Relaxed structures: Pm-3m YMg(100) on Fm-3m TiN(100)

5 cells of YMg(100) on 8 of TiN(100), with [02-1] along [001]; the film is strained by −0.4% and −0.4% in the plane and +0.6% along its normal. The learned potential PET-MAD placed the film on the substrate, for up to three pairs of terminations. DFT then relaxed up to 6 Å on each side of the interface, with the rest of the substrate held and the rest of the film rigid, and the same atoms of each slab alone.

The interface (20 Mg, 48 N, 48 Ti and 20 Y atoms), relaxed in r2SCAN+rVV10:
136
Lattice="5.9858 5.9858 0 -5.9858 5.9858 0 0 0 40.32" pbc="T T F"
N -2.991 2.993 6.892
N 0.001 2.993 6.892
N -5.984 5.985 6.892
N -2.992 5.985 6.892
N 0.001 5.985 6.892
N 2.994 5.985 6.892
N -2.992 8.978 6.892
N 0.001 8.978 6.892
Ti -1.496 4.487 7.075
Ti 1.496 4.487 7.075
Ti -4.489 7.48 7.075
Ti -1.496 7.48 7.075
Ti 1.496 7.48 7.075
Ti 4.489 7.48 7.075
Ti -1.496 10.473 7.075
Ti 1.496 10.473 7.075
Ti -0.002 2.991 9.076
Ti 2.991 2.991 9.076
N -1.497 4.488 9.056
N 1.496 4.488 9.056
Ti -2.995 5.984 9.076
Ti -0.002 5.984 9.076
Ti 2.991 5.984 9.076
Ti 5.984 5.984 9.076
N -4.49 7.481 9.056
N -1.497 7.481 9.056
N 1.496 7.481 9.056
N 4.489 7.481 9.056
Ti -0.002 8.977 9.076
Ti 2.991 8.977 9.076
N -1.497 10.473 9.056
N 1.496 10.473 9.056
Ti 1.494 1.496 11.156
N -0.001 2.992 11.185
N 2.992 2.992 11.185
Ti -1.499 4.489 11.156
Ti 1.494 4.489 11.156
Ti 4.487 4.489 11.156
N -2.993 5.984 11.185
N -0.001 5.984 11.185
N 2.992 5.984 11.185
N 5.985 5.984 11.185
Ti -1.499 7.482 11.156
Ti 1.494 7.482 11.156
Ti 4.487 7.482 11.156
N -0.001 8.977 11.185
N 2.992 8.977 11.185
Ti 1.494 10.475 11.156
N 1.493 1.495 13.25
N 4.484 4.489 13.239
N -1.497 7.478 13.242
Ti 0.018 2.969 13.319
N -4.484 4.488 13.27
N -1.499 4.479 13.279
N 1.491 4.485 13.26
Ti -2.999 6.02 13.311
Ti -0.005 5.999 13.308
Ti 2.997 5.977 13.309
Ti 5.984 5.984 13.301
N 1.495 7.489 13.27
N 4.479 7.492 13.274
Ti -2.983 8.963 13.289
Ti -0.028 8.975 13.306
Ti 2.982 8.978 13.325
Ti 1.469 1.473 15.347
Ti 4.476 4.536 15.328
Ti -1.45 7.44 15.329
N -0.002 2.981 15.431
Ti -4.465 4.487 15.412
Ti -1.498 4.463 15.429
Ti 1.456 4.492 15.394
N -2.984 5.983 15.411
N 0.005 5.976 15.411
N 2.976 5.985 15.402
N 5.975 5.989 15.397
Ti 1.508 7.494 15.417
Ti 4.455 7.513 15.409
N -2.988 8.97 15.357
N -0.007 8.996 15.399
N -3.005 3.006 15.454
Ti -2.936 8.911 17.304
Ti 0.006 5.971 17.418
Ti 2.965 5.951 17.403
Ti 5.953 5.975 17.382
Ti -2.953 6.073 17.429
Ti -0.1 9.062 17.394
Ti 0.061 2.915 17.471
N 4.437 4.489 17.523
N -1.466 7.499 17.525
Ti 2.941 9.019 17.506
N 1.532 4.438 17.565
N -4.515 4.541 17.625
N -1.477 4.492 17.631
N -4.46 7.464 17.569
N 1.448 7.503 17.605
N 4.466 7.463 17.635
Y 2.086 4.092 19.831
Y 0.875 7.587 19.913
Y -1.265 4.569 20.015
Y -4.561 5.194 19.958
Y 4.321 7.123 19.991
Mg -2.257 7.191 21.705
Mg -1.012 10.28 21.825
Mg 0.475 2.225 21.968
Mg 2.678 9.115 22.105
Mg 1.577 5.749 22.291
Y -0.957 4.56 23.816
Y -4.485 5.678 23.772
Y 4.044 6.868 23.862
Y 0.243 8.116 23.927
Y 2.708 3.286 24.01
Mg 0.309 2.109 25.75
Mg -3.282 3.306 25.75
Mg 1.507 5.701 25.75
Mg -2.085 6.898 25.75
Mg -0.888 10.489 25.75
Y 2.704 3.306 27.663
Y -0.888 4.503 27.663
Y -4.479 5.701 27.663
Y 3.901 6.898 27.663
Y 0.309 8.095 27.663
Mg 0.311 2.108 29.546
Mg -3.28 3.305 29.546
Mg 1.508 5.7 29.546
Mg -2.083 6.897 29.546
Mg -0.886 10.488 29.546
Y 2.703 3.305 31.466
Y -0.888 4.502 31.466
Y -4.48 5.699 31.466
Y 3.9 6.896 31.466
Y 0.309 8.093 31.466
Mg 0.311 2.106 33.421
Mg -3.281 3.303 33.421
Mg 1.508 5.697 33.421
Mg -2.083 6.895 33.421
Mg -0.886 10.486 33.421

The strained slab of Pm-3m YMg(100) alone (20 Mg and 20 Y atoms), relaxed in r2SCAN+rVV10:
40
Lattice="5.9858 5.9858 0 -5.9858 5.9858 0 0 0 26.88" pbc="T T F"
Y 2.683 3.299 6.879
Y -0.908 4.497 6.879
Y -4.5 5.694 6.879
Y 3.881 6.891 6.879
Y 0.289 8.088 6.879
Mg 0.289 2.102 8.672
Mg 1.486 5.694 8.672
Mg -2.105 6.891 8.672
Mg 2.684 9.285 8.672
Mg -0.908 10.482 8.672
Y 2.683 3.299 10.536
Y -0.908 4.497 10.536
Y -4.5 5.694 10.536
Y 3.881 6.891 10.536
Y 0.289 8.088 10.536
Mg 0.289 2.102 12.428
Mg 1.486 5.694 12.428
Mg -2.105 6.891 12.428
Mg 2.683 9.285 12.428
Mg -0.908 10.482 12.428
Y 2.683 3.299 14.341
Y -0.908 4.496 14.341
Y -4.5 5.694 14.341
Y 3.881 6.891 14.341
Y 0.289 8.088 14.341
Mg 0.291 2.101 16.224
Mg 1.488 5.693 16.224
Mg -2.104 6.89 16.224
Mg 2.685 9.284 16.224
Mg -0.906 10.481 16.224
Y 2.683 3.298 18.144
Y -0.908 4.495 18.144
Y -4.5 5.692 18.144
Y 3.88 6.889 18.144
Y 0.289 8.086 18.144
Mg 0.29 2.099 20.1
Mg 1.488 5.69 20.1
Mg -2.104 6.888 20.1
Mg 2.685 9.282 20.1
Mg -0.907 10.479 20.1

The interface (20 Mg, 48 N, 48 Ti and 20 Y atoms), relaxed in r2SCAN+rVV10:
136
Lattice="5.9858 5.9858 0 -5.9858 5.9858 0 0 0 40.32" pbc="T T F"
N -2.991 2.993 7.078
N 0.001 2.993 7.078
N -5.984 5.985 7.078
N -2.992 5.985 7.078
N 0.001 5.985 7.078
N 2.994 5.985 7.078
N -2.992 8.978 7.078
N 0.001 8.978 7.078
Ti -1.496 4.487 7.26
Ti 1.496 4.487 7.26
Ti -4.489 7.48 7.26
Ti -1.496 7.48 7.26
Ti 1.496 7.48 7.26
Ti 4.489 7.48 7.26
Ti -1.496 10.473 7.26
Ti 1.496 10.473 7.26
N -1.497 4.488 9.241
N 1.496 4.488 9.241
N -4.49 7.481 9.241
N -1.497 7.481 9.241
N 1.496 7.481 9.241
N 4.489 7.481 9.241
N -1.497 10.473 9.241
N 1.496 10.473 9.241
Ti -0.002 2.991 9.261
Ti 2.991 2.991 9.261
Ti -2.995 5.984 9.261
Ti -0.002 5.984 9.261
Ti 2.991 5.984 9.261
Ti 5.984 5.984 9.261
Ti -0.002 8.977 9.261
Ti 2.991 8.977 9.261
Ti 1.494 1.496 11.341
Ti -1.499 4.489 11.341
Ti 1.494 4.489 11.341
Ti 4.487 4.489 11.341
Ti -1.499 7.482 11.341
Ti 1.494 7.482 11.341
Ti 4.487 7.482 11.341
Ti 1.494 10.475 11.341
N -0.001 2.992 11.371
N 2.992 2.992 11.371
N -2.993 5.984 11.371
N -0.001 5.984 11.371
N 2.992 5.984 11.371
N 5.985 5.984 11.371
N -0.001 8.977 11.371
N 2.992 8.977 11.371
N -1.496 1.496 13.432
N 1.494 4.488 13.446
N 4.489 4.49 13.433
N 1.493 7.479 13.429
Ti -0.013 2.987 13.493
Ti 3.006 3.006 13.494
N -4.489 4.496 13.452
N -1.502 4.494 13.454
Ti -2.995 5.98 13.502
Ti 0.011 5.993 13.491
Ti 3.002 5.994 13.476
Ti 5.959 5.984 13.488
N -4.486 7.478 13.458
N -1.503 7.473 13.455
Ti -0.002 8.978 13.482
Ti 2.991 8.956 13.488
Ti -1.472 1.534 15.525
Ti 1.464 7.499 15.527
Ti -1.483 10.439 15.536
N -0.004 0.005 15.596
N 0.002 2.994 15.599
Ti 1.488 4.444 15.575
Ti -4.489 4.502 15.589
Ti -1.509 4.488 15.595
N -3 5.978 15.62
N 0.002 5.975 15.584
N 2.994 5.987 15.568
Ti -4.465 7.494 15.598
Ti -1.524 7.472 15.591
N -2.988 8.981 15.609
N -0.001 8.977 15.595
N 2.976 8.977 15.595
Ti 3.039 6.033 17.54
Ti -0.032 2.965 17.622
Ti 0.059 5.998 17.581
Ti 5.912 6.004 17.608
Ti 2.935 8.9 17.601
Ti -2.929 9.035 17.642
Ti -0.001 8.966 17.627
N 1.515 4.508 17.716
N 4.493 4.508 17.69
Ti -3.018 5.946 17.668
N 1.499 7.464 17.672
N 4.473 7.485 17.695
N 1.5 1.515 17.754
N -1.51 4.459 17.762
N -1.476 7.454 17.764
N 1.454 10.476 17.762
Mg 1.686 4.794 19.79
Mg 1.601 1.744 19.945
Mg -1.658 4.068 19.917
Mg -1.235 7.215 19.946
Mg 1.015 10.531 19.926
Y 1.518 7.957 21.765
Y -0.848 1.032 21.903
Y -2.091 9.468 21.947
Y -3.202 5.767 22.211
Y 0.258 4.531 22.376
Mg 1.551 2.127 23.943
Mg -2.167 3.254 23.928
Mg 2.771 5.811 23.934
Mg -0.858 7.099 23.919
Mg 0.332 10.498 23.858
Y -0.871 0.97 25.797
Y 0.326 4.561 25.797
Y -3.266 5.759 25.797
Y 1.523 8.153 25.797
Y -2.068 9.35 25.797
Mg 1.523 2.167 27.71
Mg -2.068 3.364 27.71
Mg 2.72 5.759 27.71
Mg -0.871 6.956 27.71
Mg 0.326 10.547 27.71
Y -0.874 0.972 29.611
Y 0.323 4.563 29.611
Y -3.268 5.76 29.611
Y 1.52 8.155 29.611
Y -2.071 9.352 29.611
Mg 1.524 2.169 31.518
Mg -2.067 3.366 31.518
Mg 2.721 5.761 31.518
Mg -0.87 6.958 31.518
Mg 0.327 10.549 31.518
Y -0.871 0.97 33.358
Y 0.326 4.561 33.358
Y -3.265 5.759 33.358
Y 1.523 8.153 33.358
Y -2.068 9.35 33.358

The strained slab of Pm-3m YMg(100) alone (20 Mg and 20 Y atoms), relaxed in r2SCAN+rVV10:
40
Lattice="5.9858 5.9858 0 -5.9858 5.9858 0 0 0 26.88" pbc="T T F"
Mg 1.528 2.137 6.746
Mg -2.079 3.335 6.74
Mg 2.727 5.755 6.748
Mg -0.859 6.944 6.739
Mg 0.339 10.54 6.75
Y -0.865 0.953 8.768
Y 0.332 4.54 8.763
Y -3.255 5.745 8.767
Y 1.525 8.137 8.768
Y -2.065 9.337 8.764
Mg 1.529 2.151 10.671
Mg -2.063 3.348 10.67
Mg 2.724 5.742 10.67
Mg -0.865 6.939 10.67
Mg 0.331 10.531 10.671
Y -0.866 0.953 12.541
Y 0.331 4.545 12.541
Y -3.26 5.742 12.541
Y 1.528 8.136 12.541
Y -2.063 9.333 12.541
Mg 1.528 2.15 14.454
Mg -2.063 3.348 14.454
Mg 2.726 5.742 14.454
Mg -0.866 6.939 14.454
Mg 0.331 10.53 14.454
Y -0.868 0.955 16.356
Y 0.329 4.546 16.356
Y -3.263 5.744 16.356
Y 1.526 8.138 16.356
Y -2.066 9.335 16.356
Mg 1.53 2.152 18.262
Mg -2.062 3.349 18.262
Mg 2.727 5.744 18.262
Mg -0.865 6.941 18.262
Mg 0.332 10.532 18.262
Y -0.866 0.953 20.102
Y 0.332 4.545 20.102
Y -3.26 5.742 20.102
Y 1.529 8.136 20.102
Y -2.063 9.333 20.102
